Relaxed point defects in LaNbN2 (Pnma)

Each is one defect in a periodic cell, named by the atoms that it adds and removes. Nearby atoms may have rearranged, and its site needn't be the most stable one. Unless it was free, the lattice is the bulk crystal's, which may come from another functional.

One Nb vacancy (La24N48Nb23), relaxed in r2SCAN:
95
Lattice="11.8005 0 0 -5.9002 10.36 0 5.9002 0 11.099" pbc="T T T"
N 4.233 0.863 0.155
N -1.741 4.336 0.221
N 4.219 4.304 0.191
N -1.681 7.783 0.191
N 4.159 7.75 0.221
N 10.053 0.863 0.368
Nb 3.408 2.58 1.189
Nb 9.289 2.585 1.171
Nb 3.403 5.994 1.215
Nb -2.497 6.093 1.215
Nb -2.492 9.507 1.189
Nb 3.388 9.502 1.171
La 0.495 0.863 1.547
La 6.394 0.863 1.48
La 0.462 4.312 1.536
La 6.362 7.775 1.536
La 6.34 4.336 1.568
La 0.44 7.751 1.568
N 4.94 2.573 2.728
N -0.961 9.513 2.728
N 1.985 2.599 2.801
N 7.893 2.576 2.772
N 10.837 2.601 2.757
N -0.979 6.042 2.773
N 1.984 6.033 2.785
N 4.921 6.044 2.773
N 7.884 6.054 2.785
N -3.915 9.488 2.801
N 1.993 9.511 2.772
N 4.937 9.485 2.757
La 3.423 0.863 4
La 9.336 0.863 3.981
La 3.42 4.312 4.032
La 9.316 4.319 4.01
La 3.415 7.767 4.01
La 9.32 7.775 4.032
Nb 6.366 2.578 4.324
Nb 0.466 9.508 4.324
Nb 12.271 2.619 4.36
Nb 0.453 6.043 4.371
Nb 6.354 6.044 4.371
Nb 6.371 9.467 4.36
N 7.194 0.863 5.313
N 13.035 0.863 5.288
N 1.276 4.296 5.385
N 7.171 4.317 5.353
N 1.271 7.77 5.353
N 7.176 7.79 5.385
N 4.647 2.576 5.736
N 10.55 2.636 5.744
N -1.253 9.511 5.736
N 4.649 9.451 5.744
N 4.642 6.042 5.757
N 10.542 6.045 5.757
Nb 11.297 0.863 6.65
Nb 5.453 0.863 6.713
Nb 5.479 4.301 6.727
Nb 11.34 4.355 6.739
Nb 5.44 7.731 6.739
Nb -0.422 7.786 6.727
La 8.381 2.596 7.07
La 2.49 6.029 7.082
La 8.39 6.058 7.082
La 2.48 9.49 7.07
La 2.475 2.538 7.186
La 8.375 9.549 7.186
N 4.07 0.863 8.101
N 12.598 0.863 8.11
N 6.89 0.863 8.346
N 9.786 0.863 8.272
N 3.904 4.279 8.34
N 6.863 4.289 8.347
N 9.829 4.318 8.312
N 0.963 7.797 8.347
N 3.929 7.769 8.312
N 9.804 7.808 8.34
N 12.766 4.329 8.369
N 6.866 7.758 8.369
La 11.353 2.569 9.543
La 5.453 9.517 9.543
La 5.391 2.557 9.556
La 5.422 6.023 9.562
La 11.322 6.063 9.562
La 11.291 9.53 9.556
Nb 8.392 0.863 9.876
Nb 8.395 4.274 9.894
Nb 14.257 4.387 9.934
Nb 8.357 7.699 9.934
Nb 2.494 7.813 9.894
N 7.571 2.567 10.908
N 7.597 6.002 10.899
N 13.497 6.084 10.899
N 1.671 9.52 10.908
N 13.524 2.857 10.965
N 7.624 9.23 10.965
